Relaxed structures: InAs/In0.1875Al0.8125As0.5Sb0.5 on In0.1875Al0.8125As0.5Sb0.5(001)

Each layer is strained to the substrate's lattice, and an alloy is one quasirandom cell.

Bulk InAs, strained in its (001) plane (InAs), relaxed in r2SCAN+rVV10:
{"group": "I-4m2", "cell": {"a": 4.234, "c": 6.199}, "sites": [["As", "2d", 0, 0.5, 0.75], ["In", "2a", 0, 0, 0]]}

Bulk In0.1875Al0.8125As0.5Sb0.5, strained in its (001) plane (13 Al, 8 As, 3 In and 8 Sb atoms), relaxed in r2SCAN+rVV10:
32
Lattice="8.4683 0 0 0 8.4683 0 0 0 11.9396" pbc="T T T"
Al 4.147 4.257 0.677
Al 0.123 4.371 0.77
Al 4.232 8.445 0.766
In 8.465 8.36 0.864
As 2.177 4.28 2.172
Sb 6.325 4.277 2.189
As 2.25 8.444 2.256
As 6.212 8.423 2.258
Al 2.165 2.141 3.512
Al 6.308 2.013 3.614
Al 2.25 6.347 3.616
Al 6.199 6.448 3.717
Sb 0.032 2.147 5.079
Sb 0.009 6.314 5.059
Sb 4.199 2.089 5.205
As 4.199 6.386 5.157
Al 4.242 4.371 6.575
Al 8.437 4.245 6.678
Al 4.141 8.329 6.704
In 0.092 8.448 6.815
Sb 2.147 4.349 8.157
Sb 6.294 4.269 8.245
As 2.256 8.312 8.272
Sb 6.234 8.435 8.346
In 2.257 2.035 9.691
Al 6.188 2.145 9.832
Al 2.16 6.413 9.821
Al 6.331 6.324 9.928
Sb 8.422 2.185 11.24
As 0.047 6.295 11.171
As 4.207 6.368 11.275
As 4.276 2.1 11.371

A superlattice of the two layers (20 Al, 36 As, 28 In and 12 Sb atoms), relaxed in r2SCAN:
96
Lattice="8.4683 0 0 0 8.4683 0 0 0 36.4994" pbc="T T T"
In 0.002 4.242 0.75
In 4.236 4.317 0.724
In 4.209 8.41 0.723
In 0.037 0.002 0.798
As 2.127 4.252 2.295
As 6.346 4.255 2.29
As 2.144 8.46 2.34
As 6.337 8.46 2.281
In 6.333 2.12 3.831
In 2.138 2.134 3.853
In 2.117 6.343 3.882
In 6.356 6.36 3.861
As 4.241 2.124 5.418
As 8.464 2.123 5.381
As 4.242 6.35 5.42
As 8.465 6.352 5.421
In 0 0.013 6.953
In 4.235 0.002 6.967
In 4.237 4.236 6.975
In 8.466 4.226 6.961
As 2.113 0.003 8.514
As 6.357 0.003 8.513
As 2.113 4.232 8.522
As 6.356 4.232 8.521
In 2.113 2.114 10.076
In 6.355 2.115 10.07
In 2.112 6.355 10.073
In 6.355 6.353 10.067
As 4.238 2.107 11.616
As 8.464 2.117 11.632
As 8.463 6.349 11.631
As 4.238 6.359 11.62
In 4.249 0.002 13.186
In 4.233 4.229 13.155
In 8.465 4.234 13.189
In 8.451 8.467 13.182
As 2.113 0.003 14.71
As 2.132 4.227 14.718
As 6.332 4.227 14.729
As 6.353 0.004 14.77
In 2.119 2.106 16.269
In 6.338 2.135 16.318
In 6.326 6.331 16.297
In 2.136 6.357 16.251
As 0.019 2.198 17.846
As 0.019 6.258 17.799
As 4.205 2.092 17.878
As 4.209 6.37 17.877
Al 0.099 4.249 19.212
Al 4.14 4.229 19.151
Al 4.211 8.467 19.241
In 0.005 8.44 19.284
As 2.155 4.251 20.626
Sb 6.318 4.235 20.652
As 6.22 8.449 20.695
As 2.231 8.452 20.724
Al 2.162 2.137 21.99
Al 6.299 2.001 22.101
Al 2.225 6.334 22.058
Al 6.209 6.447 22.135
Sb 8.466 6.312 23.517
Sb 0.028 2.145 23.553
As 4.201 6.383 23.581
Sb 4.192 2.084 23.682
Al 4.243 4.38 25.025
Al 8.432 4.246 25.14
Al 4.142 8.315 25.156
In 0.091 8.443 25.282
Sb 2.15 4.354 26.611
Sb 6.289 4.271 26.705
As 2.262 8.308 26.73
Sb 6.228 8.432 26.808
In 2.265 2.036 28.147
Al 6.185 2.146 28.293
Al 2.166 6.412 28.28
Al 6.33 6.323 28.388
As 0.051 6.301 29.621
Sb 8.425 2.186 29.697
As 4.208 6.366 29.74
As 4.279 2.104 29.839
Al 4.149 4.262 31.095
Al 0.132 4.381 31.156
Al 4.24 8.443 31.171
In 8.467 8.359 31.264
As 2.166 4.29 32.583
Sb 6.347 4.295 32.581
As 2.256 8.441 32.655
As 6.217 8.41 32.67
Al 2.147 2.139 33.905
Al 6.341 2.027 33.984
Al 2.258 6.357 34.041
Al 6.207 6.437 34.152
Sb 0.031 2.098 35.483
Sb 4.221 2.132 35.522
Sb 0.026 6.38 35.494
As 4.202 6.361 35.568
